Relaxed surfaces of GaS2In (Pnma)

Miller indices refer to the conventional cell with roughly a = 10.6 Å, b = 3.8 Å, c = 10.0 Å. A slab's termination, or an adsorbate's site, needn't be the most stable one. Unless it was free, the lattice is the bulk crystal's, which may come from another functional.

A (101) slab (8 Ga, 8 In and 16 S atoms), relaxed in r2SCAN+rVV10 with the first 14 atoms held:
32
Lattice="3.7458 0 0 0 14.2329 0 0 0 26.6012" pbc="T T F"
S 2.809 2.824 11.193
S 0.936 5.795 11.252
Ga 0.936 12.999 11.29
In 0.936 8.309 11.727
In 0.936 1.312 11.85
S 2.809 11.915 12.228
Ga 2.809 4.835 12.316
Ga 0.936 8.816 14.285
S 0.936 1.736 14.373
In 2.809 12.339 14.752
In 2.809 5.342 14.874
Ga 2.809 0.653 15.311
S 2.809 7.856 15.349
S 0.936 10.827 15.408
S 2.809 13.903 6.303
S 0.936 7.312 7.258
Ga 0.936 0.181 7.492
In 2.809 11.112 7.494
S 0.936 2.42 8.056
Ga 2.809 6.831 8.414
In 2.809 4.043 8.587
S 0.936 12.645 9.078
S 2.809 8.619 10.1
S 0.936 5.032 16.502
S 2.809 1.006 17.524
In 0.936 9.609 18.014
Ga 0.936 6.82 18.187
S 2.809 11.231 18.545
In 0.936 2.54 19.107
Ga 2.809 13.47 19.109
S 2.809 6.339 19.343
S 0.936 13.981 20.298

A (102) slab (24 Ga, 24 In and 48 S atoms), relaxed in r2SCAN+rVV10:
96
Lattice="7.4916 0 0 0 22.6418 0 0 0 27.6953" pbc="T T F"
Ga 0.93 17.408 6.425
S 6.559 12.249 7.645
S 2.837 12.306 7.59
In 6.585 7.393 7.664
S 2.86 16.222 7.793
S 6.495 16.192 7.783
Ga 4.687 17.522 7.786
In 0.936 19.581 8.306
S 2.76 21.471 8.261
S 6.616 21.487 8.251
Ga 0.956 13.057 8.494
Ga 4.696 13.139 8.502
In 4.694 20 8.569
S 2.81 4.878 8.915
S 6.557 4.971 9.061
S 0.951 1.699 9.216
S 4.674 1.692 9.211
S 0.911 8.77 9.346
S 4.734 8.751 9.31
In 2.818 7.248 9.377
Ga 2.809 0.444 9.892
Ga 6.562 0.46 9.879
In 2.823 15.873 10.32
In 6.561 15.867 10.313
In 0.888 3.994 10.37
In 4.734 3.982 10.363
S 0.949 14.165 10.423
S 4.69 14.14 10.488
S 0.949 19.397 10.995
S 4.697 19.397 11.067
Ga 0.845 8.622 11.615
Ga 4.81 8.646 11.581
Ga 2.788 18.131 11.644
Ga 6.605 18.126 11.636
S 6.566 7.168 12.045
S 2.828 7.326 12.057
In 2.81 0.068 12.477
In 6.565 0.079 12.467
S 2.829 12.354 12.914
S 6.56 12.41 12.922
Ga 0.961 3.588 12.964
Ga 4.666 3.563 12.952
In 0.923 10.799 13.039
In 4.721 10.75 13.094
S 2.807 2.348 13.719
S 6.566 2.367 13.678
S 0.937 21.628 13.729
S 4.692 21.651 13.735
S 0.958 15.156 13.914
S 2.828 18.518 13.903
S 6.565 18.495 13.898
S 4.691 15.137 13.954
In 6.536 6.755 14.539
In 2.842 6.706 14.594
S 4.697 5.095 14.711
S 0.936 5.151 14.719
Ga 2.805 13.916 14.669
Ga 6.591 13.942 14.681
In 0.956 17.436 15.156
In 4.692 17.426 15.165
S 0.938 10.178 15.576
S 4.691 10.336 15.588
Ga 2.921 8.882 16.018
Ga 0.977 22.015 15.989
Ga 4.652 22.02 15.997
Ga 6.447 8.858 16.052
S 2.816 20.749 16.638
S 6.56 20.749 16.566
S 6.567 3.364 17.144
S 2.816 3.34 17.21
In 0.942 1.631 17.312
In 4.696 1.637 17.32
In 2.878 13.511 17.262
In 6.523 13.523 17.27
Ga 0.956 17.06 17.74
Ga 4.695 17.045 17.754
S 2.855 8.735 18.287
S 6.523 8.753 18.323
In 0.947 10.256 18.255
S 2.814 15.805 18.416
S 6.583 15.812 18.422
S 4.7 12.534 18.572
S 0.956 12.627 18.718
Ga 2.809 4.447 19.138
Ga 6.561 4.365 19.13
In 6.563 20.146 19.064
In 2.829 20.566 19.326
S 1.006 18.675 19.372
S 4.641 18.659 19.381
S 0.905 1.283 19.84
Ga 6.57 22.624 19.847
S 4.762 1.312 19.85
S 0.928 5.198 20.042
S 4.698 5.255 19.987
In 4.672 10.111 19.969
Ga 2.835 0.096 21.207

A (001) slab (8 Ga, 8 In and 16 S atoms), relaxed in r2SCAN+rVV10:
32
Lattice="3.7458 0 0 0 10.1665 0 0 0 34.0903" pbc="T T F"
In 0.936 1.747 6.705
S 0.936 9.295 7.953
S 2.809 2.051 8.806
Ga 2.809 9.843 9.141
S 0.936 5.361 9.595
Ga 2.809 4 10.112
S 2.809 8.735 11.187
In 0.936 7.095 11.588
In 2.809 2.972 12.436
S 0.936 1.363 12.78
Ga 0.936 5.917 14.032
S 2.809 4.51 14.402
S 2.809 9.435 14.845
Ga 0.936 0.673 14.966
S 0.936 6.539 16.274
In 2.809 8.025 16.965
In 0.936 2.142 17.125
S 2.809 3.627 17.816
Ga 2.809 9.493 19.125
S 0.936 0.731 19.246
S 0.936 5.656 19.689
Ga 2.809 4.25 20.059
S 2.809 8.804 21.31
In 0.936 7.195 21.654
In 2.809 3.072 22.503
S 0.936 1.432 22.903
Ga 0.936 6.167 23.979
S 2.809 4.805 24.495
Ga 0.936 0.324 24.949
S 0.936 8.116 25.285
S 2.809 0.872 26.137
In 2.809 8.419 27.385
